Relaxed structures: R-3c LaCuO3(01-12) on I-4 Cu2ZnSnSe4(100)

2 cells of LaCuO3(01-12) on 1 of Cu2ZnSnSe4(100), with [2-1-10] along [010]; the film is strained by +4.9% and +3.8% in the plane and −3.1% along its normal. The learned potential PET-MAD placed the film on the substrate, for up to three pairs of terminations. DFT then relaxed up to 6 Å on each side of the interface, with the rest of the substrate held and the rest of the film rigid, and the same atoms of each slab alone.

The interface (28 Cu, 12 La, 36 O, 32 Se, 8 Sn and 8 Zn atoms), relaxed in r2SCAN+rVV10:
124
Lattice="5.6784 0 0 0 11.3305 0 0 0 46.08" pbc="T T F"
Se 0.955 10.595 6.527
Se 4.841 0.908 6.654
Sn 0.591 3.031 7.737
Zn 2.81 0.097 8.039
Cu 0.47 9.152 8.257
Cu 2.75 5.533 8.9
Se 1.232 7.155 9.322
Se 4.369 4.069 9.433
Se 4.255 9.961 9.409
Se 1.506 1.418 9.607
Cu 5.67 11.322 10.822
Cu 2.875 2.86 10.899
Zn 5.605 5.606 10.852
Sn 2.828 8.493 10.909
Se 4.205 1.359 12.201
Se 1.518 4.307 12.246
Se 4.312 7.024 12.397
Se 1.321 9.972 12.352
Zn 2.839 0 13.719
Sn 0 2.833 13.719
Cu 2.839 5.665 13.719
Cu 0 8.498 13.719
Se 1.366 7.024 15.04
Se 4.357 9.972 15.085
Se 1.473 1.359 15.236
Se 4.161 4.307 15.192
Cu 0 0 16.558
Cu 2.839 2.833 16.558
Zn 0 5.665 16.558
Sn 2.839 8.498 16.558
Se 4.205 1.359 17.88
Se 1.518 4.307 17.924
Se 1.321 9.972 18.031
Se 4.312 7.024 18.076
Zn 2.839 0 19.397
Sn 0 2.833 19.397
Cu 2.839 5.665 19.397
Cu 0 8.498 19.397
Se 1.366 7.024 20.719
Se 4.357 9.972 20.764
Se 1.473 1.359 20.915
Se 4.161 4.307 20.87
Cu 0 0 22.236
Cu 2.839 2.833 22.236
Zn 0 5.665 22.236
Sn 2.839 8.498 22.236
Se 4.205 1.359 23.558
Se 1.518 4.307 23.603
Se 1.315 9.988 23.703
Se 4.36 7.091 23.752
Cu 2.853 5.728 25.038
Sn 0.031 2.778 25.059
Zn 2.898 11.265 25.09
Cu 5.538 8.666 25.186
Se 1.528 7.327 26.275
Se 4.157 4.254 26.427
Se 1.339 1.127 26.578
Se 4.181 9.991 26.69
Zn 0.415 5.467 27.221
Cu 5.41 11.273 28.234
Cu 2.652 1.794 28.391
Sn 2.516 8.657 28.477
Se 1.803 4.058 28.565
Se 4.556 6.84 28.645
O 0.877 9.765 29.078
O 0.36 0.968 29.747
O 1.798 7.241 29.797
Cu 4.931 2.552 30.007
O 0.764 3.76 29.994
Cu 5.566 8.441 30.035
Cu 2.05 11.19 29.989
O 3.403 1.385 30.092
Cu 2.721 5.564 30.111
O 3.423 9.687 30.051
O 4.49 6.9 30.472
O 3.792 4.042 30.573
La 5.104 11.215 31.846
O 2.059 5.64 31.94
O 0.098 8.877 31.852
La 2.325 2.584 31.99
La 2.447 8.259 32.006
O 1.902 11.316 31.973
O 5.55 2.603 32.084
La 5.319 5.161 32.075
O 3.759 1.103 33.545
O 3.969 6.795 33.531
O 3.787 3.934 33.73
O 3.765 9.621 33.656
Cu 2.443 5.61 33.835
Cu 5.276 8.451 33.802
Cu 2.334 11.232 33.849
Cu 5.223 2.677 33.921
O 1.051 7.234 33.99
O 0.979 1.495 34.147
O 0.989 4.368 34.107
O 0.941 10.002 34.21
La 5.214 0.041 35.618
La 2.42 2.783 35.602
La 5.214 5.707 35.618
La 2.42 8.448 35.602
O 2.775 0.155 35.761
O 4.858 2.573 35.77
O 2.775 5.821 35.761
O 4.858 8.239 35.77
O 0.935 4.082 37.295
O 0.935 9.747 37.295
O 1.033 1.265 37.537
O 1.033 6.93 37.537
Cu 2.45 0 37.616
Cu 5.221 2.799 37.622
Cu 2.45 5.666 37.616
Cu 5.221 8.464 37.622
O 3.804 4.348 37.705
O 3.804 10.013 37.705
O 3.884 1.512 38.027
O 3.884 7.177 38.027
La 2.26 2.976 39.138
La 5.411 5.523 39.14
La 2.26 8.641 39.138
La 5.411 11.188 39.14
O 5.604 3.11 39.549
O 2.065 5.346 39.542
O 5.604 8.775 39.549
O 2.065 11.012 39.542

The strained slab of R-3c LaCuO3(01-12) alone (12 Cu, 12 La and 36 O atoms), relaxed in r2SCAN+rVV10:
60
Lattice="5.6784 0 0 0 11.3305 0 0 0 22.4" pbc="T T F"
Cu 5.235 2.74 6.508
O 0.963 4.139 6.533
Cu 2.382 5.573 6.509
Cu 5.234 8.405 6.508
O 0.963 9.805 6.532
Cu 2.382 11.239 6.509
O 0.973 1.314 6.654
O 3.813 1.334 6.739
O 3.802 4.167 6.683
O 0.973 6.979 6.654
O 3.814 6.999 6.739
O 3.802 9.832 6.683
La 2.366 2.766 8.101
La 5.251 5.546 8.103
La 2.366 8.431 8.1
La 5.251 11.211 8.104
O 5.442 2.901 8.438
O 2.163 5.42 8.435
O 5.442 8.566 8.438
O 2.163 11.086 8.435
O 3.844 1.277 10.02
O 3.844 6.942 10.02
Cu 5.211 2.75 10.243
O 3.763 4.112 10.243
Cu 2.391 5.574 10.239
Cu 5.21 8.415 10.243
O 3.763 9.777 10.243
Cu 2.391 11.239 10.239
O 0.992 1.377 10.4
O 0.992 7.042 10.399
O 0.931 4.207 10.547
O 0.931 9.872 10.547
La 2.399 2.73 11.944
La 2.399 8.396 11.944
La 5.193 5.654 11.96
La 5.193 11.319 11.96
O 2.753 0.102 12.103
O 4.837 2.521 12.112
O 2.753 5.768 12.103
O 4.837 8.186 12.112
O 0.914 4.029 13.637
O 0.914 9.695 13.637
O 1.011 1.212 13.879
O 1.011 6.877 13.879
Cu 5.2 2.746 13.964
O 3.783 4.295 14.047
Cu 2.429 5.613 13.958
Cu 5.2 8.411 13.964
O 3.783 9.961 14.047
Cu 2.429 11.278 13.958
O 3.863 1.46 14.369
O 3.863 7.125 14.369
La 2.239 2.923 15.479
La 5.389 5.47 15.481
La 2.239 8.589 15.479
La 5.389 11.135 15.481
O 5.582 3.057 15.89
O 2.043 5.294 15.884
O 5.582 8.722 15.89
O 2.043 10.959 15.884

The interface (28 Cu, 12 La, 36 O, 32 Se, 8 Sn and 8 Zn atoms), relaxed in r2SCAN+rVV10:
124
Lattice="5.6784 0 0 0 11.3305 0 0 0 48" pbc="T T F"
Se 1.311 4.441 7.31
Se 4.395 1.289 7.388
Sn 0.035 2.936 8.773
Cu 2.566 5.009 9.1
Zn 3.072 0.709 9.158
Cu 0.001 8.505 10.01
Se 1.52 6.89 10.306
Se 4.139 10.083 10.351
Se 1.338 1.431 10.542
Se 4.228 4.235 10.51
Cu 2.819 2.809 11.843
Cu 5.63 11.252 11.845
Zn 5.675 5.664 11.851
Sn 2.82 8.485 11.886
Se 4.205 1.359 13.192
Se 1.518 4.307 13.237
Se 1.321 9.972 13.344
Se 4.312 7.024 13.388
Zn 2.839 0 14.71
Sn 0 2.833 14.71
Cu 2.839 5.665 14.71
Cu 0 8.498 14.71
Se 1.366 7.024 16.031
Se 4.357 9.972 16.076
Se 1.473 1.359 16.227
Se 4.161 4.307 16.183
Cu 0 0 17.549
Cu 2.839 2.833 17.549
Zn 0 5.665 17.549
Sn 2.839 8.498 17.549
Se 4.205 1.359 18.871
Se 1.518 4.307 18.915
Se 1.321 9.972 19.022
Se 4.312 7.024 19.067
Zn 2.839 0 20.388
Sn 0 2.833 20.388
Cu 2.839 5.665 20.388
Cu 0 8.498 20.388
Se 1.366 7.024 21.71
Se 4.357 9.972 21.755
Se 1.473 1.359 21.906
Se 4.161 4.307 21.861
Cu 0 0 23.227
Cu 2.839 2.833 23.227
Zn 0 5.665 23.227
Sn 2.839 8.498 23.227
Se 4.205 1.359 24.549
Se 1.518 4.307 24.594
Se 4.265 6.933 24.747
Se 1.229 9.908 24.698
Zn 2.776 11.319 25.965
Sn 5.579 2.915 26.053
Cu 0.011 8.311 26.091
Cu 2.923 5.535 26.215
Se 4.083 9.749 27.241
Se 1.642 1.623 27.418
Se 1.383 6.927 27.467
Cu 5.62 0.088 27.69
Se 4.252 4.196 27.86
Cu 2.576 3.037 29.192
Zn 0.534 5.258 29.196
Sn 2.374 8.723 29.184
Se 4.431 7.011 29.732
Se 0.43 10.535 29.732
O 1.369 0.283 30.793
O 1.8 3.071 30.89
O 1.191 5.831 30.879
Cu 0.165 1.912 31.177
Cu 2.905 4.598 31.155
O 2.274 8.822 31.204
O 3.942 6.192 31.259
Cu 0.334 7.58 31.386
O 4.593 3.356 31.475
Cu 3.456 10.34 31.453
O 4.492 0.561 31.623
O 4.856 8.973 31.94
La 0.283 4.678 33.034
La 3.17 1.993 33.052
O 0.698 1.924 33.183
O 2.763 4.808 33.155
O 0.748 7.229 33.162
La 3.173 7.566 33.226
La 0.344 10.615 33.229
O 2.735 10.742 33.212
O 4.562 3.269 34.748
O 4.588 8.931 34.809
O 4.571 6.069 34.875
O 4.562 0.467 34.953
Cu 3.127 4.79 35.036
Cu 0.327 7.609 35.032
Cu 0.322 1.997 35.051
Cu 3.14 10.496 35.051
O 1.716 3.514 35.239
O 1.744 9.155 35.156
O 1.678 0.668 35.379
O 1.759 6.345 35.381
La 3.172 2.068 36.792
La 0.287 4.81 36.776
La 3.172 7.734 36.792
La 0.287 10.475 36.776
O 5.611 2.182 36.935
O 3.528 4.601 36.944
O 5.611 7.848 36.935
O 3.528 10.266 36.944
O 1.772 0.444 38.469
O 1.772 6.109 38.469
O 1.675 3.292 38.711
O 1.675 8.957 38.711
Cu 0.257 2.027 38.79
Cu 3.165 4.826 38.796
Cu 0.257 7.693 38.79
Cu 3.165 10.491 38.796
O 4.582 0.71 38.879
O 4.582 6.375 38.879
O 4.502 3.539 39.201
O 4.502 9.204 39.201
La 2.975 1.885 40.313
La 0.448 5.003 40.312
La 2.975 7.55 40.313
La 0.448 10.668 40.312
O 0.643 1.708 40.716
O 2.782 5.137 40.722
O 0.643 7.374 40.716
O 2.782 10.802 40.722

The interface (28 Cu, 12 La, 36 O, 32 Se, 8 Sn and 8 Zn atoms), relaxed in r2SCAN+rVV10:
124
Lattice="5.6784 0 0 0 11.3305 0 0 0 48" pbc="T T F"
Se 0.955 10.595 6.827
Se 4.841 0.908 6.954
Sn 0.591 3.031 8.037
Zn 2.81 0.097 8.339
Cu 0.47 9.152 8.557
Cu 2.75 5.533 9.2
Se 1.232 7.155 9.622
Se 4.369 4.069 9.733
Se 4.255 9.961 9.709
Se 1.506 1.418 9.907
Cu 5.67 11.322 11.122
Cu 2.875 2.86 11.199
Zn 5.605 5.606 11.152
Sn 2.828 8.493 11.21
Se 4.205 1.359 12.501
Se 1.518 4.307 12.546
Se 4.312 7.024 12.697
Se 1.321 9.972 12.653
Zn 2.839 0 14.019
Sn 0 2.833 14.019
Cu 2.839 5.665 14.019
Cu 0 8.498 14.019
Se 1.366 7.024 15.341
Se 4.357 9.972 15.385
Se 1.473 1.359 15.537
Se 4.161 4.307 15.492
Cu 0 0 16.858
Cu 2.839 2.833 16.858
Zn 0 5.665 16.858
Sn 2.839 8.498 16.858
Se 4.205 1.359 18.18
Se 1.518 4.307 18.224
Se 1.321 9.972 18.331
Se 4.312 7.024 18.376
Zn 2.839 0 19.697
Sn 0 2.833 19.697
Cu 2.839 5.665 19.697
Cu 0 8.498 19.697
Se 1.366 7.024 21.019
Se 4.357 9.972 21.064
Se 1.473 1.359 21.215
Se 4.161 4.307 21.17
Cu 0 0 22.537
Cu 2.839 2.833 22.537
Zn 0 5.665 22.537
Sn 2.839 8.498 22.537
Se 4.205 1.359 23.858
Se 1.518 4.307 23.903
Se 4.361 7.069 24.044
Se 1.319 9.977 24.021
Cu 2.835 5.741 25.3
Sn 0.006 2.821 25.37
Zn 2.926 11.252 25.386
Cu 0.068 8.484 25.478
Se 4.147 4.361 26.753
Se 1.512 7.081 26.755
Se 4.176 9.75 26.814
Se 1.655 1.469 26.918
Cu 0.09 11.235 27.299
Cu 2.573 3.397 28.145
Zn 5.628 5.828 28.055
Sn 2.514 8.656 28.718
Se 0.769 3.923 29.455
Se 4.385 7.053 29.661
O 0.946 4.735 31.092
O 2.964 2.495 31.809
O 2.755 8.672 31.781
O 0.631 11.007 31.846
La 3.187 5.175 32.02
La 0.541 2.417 32.14
La 0.403 8.414 32.089
La 3.04 11.024 32.184
O 4.745 6.669 33.146
O 4.685 3.916 33.42
O 4.687 1.052 33.479
O 1.81 6.749 33.473
Cu 0.369 5.387 33.62
Cu 3.139 8.209 33.614
O 4.467 9.575 33.598
Cu 3.252 2.541 33.69
O 1.704 4.065 33.812
Cu 0.295 11.055 33.764
O 1.867 1.196 33.889
O 1.583 9.708 34.014
O 3.543 2.549 35.541
O 3.474 7.95 35.478
O 5.646 5.506 35.605
O 5.594 11.193 35.581
La 0.298 2.657 35.719
La 3.195 5.471 35.71
La 0.245 8.266 35.745
La 3.159 11.188 35.744
O 1.821 4.089 37.145
O 1.821 9.754 37.145
O 1.62 1.256 37.202
O 1.62 6.922 37.202
Cu 3.143 2.564 37.449
Cu 0.293 5.389 37.448
Cu 3.143 8.229 37.449
Cu 0.293 11.054 37.448
O 4.42 1.012 37.649
O 4.708 3.834 37.568
O 4.42 6.677 37.649
O 4.708 9.499 37.568
O 2.855 2.649 39.244
O 0.58 5.323 39.244
O 2.855 8.314 39.244
O 0.58 10.988 39.244
La 0.309 2.54 39.523
La 3.119 5.348 39.528
La 0.309 8.206 39.523
La 3.119 11.014 39.528
O 4.553 1.14 40.913
O 4.567 3.969 40.937
O 4.553 6.805 40.913
O 4.567 9.634 40.937
O 1.724 1.095 41.058
O 1.716 3.929 41.123
O 1.724 6.76 41.058
O 1.716 9.594 41.123
Cu 3.126 2.53 41.173
Cu 0.308 5.365 41.172
Cu 3.126 8.195 41.173
Cu 0.308 11.03 41.172

The strained slab of R-3c LaCuO3(01-12) alone (12 Cu, 12 La and 36 O atoms), relaxed in r2SCAN+rVV10:
60
Lattice="5.6784 0 0 0 11.3305 0 0 0 22.4" pbc="T T F"
O 2.84 2.794 6.494
O 0.661 5.086 6.481
O 2.839 8.47 6.492
O 0.66 10.764 6.483
La 0.484 2.646 6.927
La 3.031 5.232 6.92
La 0.485 8.318 6.926
La 3.031 10.903 6.921
O 4.699 1.022 7.986
O 4.701 6.687 7.975
O 4.476 3.87 8.325
O 4.477 9.536 8.325
Cu 3.198 2.522 8.403
Cu 0.302 5.38 8.39
Cu 3.2 8.188 8.399
Cu 0.302 11.047 8.394
O 1.866 1.208 8.471
O 1.868 6.873 8.462
O 1.607 4.059 8.706
O 1.607 9.726 8.706
O 3.522 2.347 10.25
O 5.63 5.604 10.236
O 3.521 8.01 10.247
O 5.63 11.266 10.239
La 0.28 2.58 10.482
La 3.181 5.495 10.469
La 0.28 8.245 10.482
La 3.181 11.16 10.47
O 1.637 1.24 11.924
O 1.837 4.073 11.866
O 1.637 6.906 11.924
O 1.837 9.738 11.866
Cu 3.16 2.548 12.171
Cu 0.309 5.373 12.17
Cu 3.16 8.213 12.171
Cu 0.309 11.038 12.17
O 4.724 3.818 12.289
O 4.724 9.483 12.289
O 4.436 0.996 12.371
O 4.436 6.661 12.371
O 2.871 2.633 13.966
O 0.596 5.307 13.966
O 2.871 8.298 13.966
O 0.596 10.972 13.966
La 0.326 2.524 14.245
La 3.135 5.332 14.25
La 0.326 8.19 14.245
La 3.135 10.998 14.25
O 4.569 1.124 15.635
O 4.569 6.789 15.635
O 4.583 3.953 15.659
O 4.583 9.618 15.659
O 1.74 1.079 15.78
O 1.732 3.913 15.845
O 1.74 6.744 15.78
O 1.732 9.578 15.845
Cu 3.143 2.514 15.895
Cu 0.325 5.349 15.894
Cu 3.143 8.179 15.895
Cu 0.325 11.014 15.894
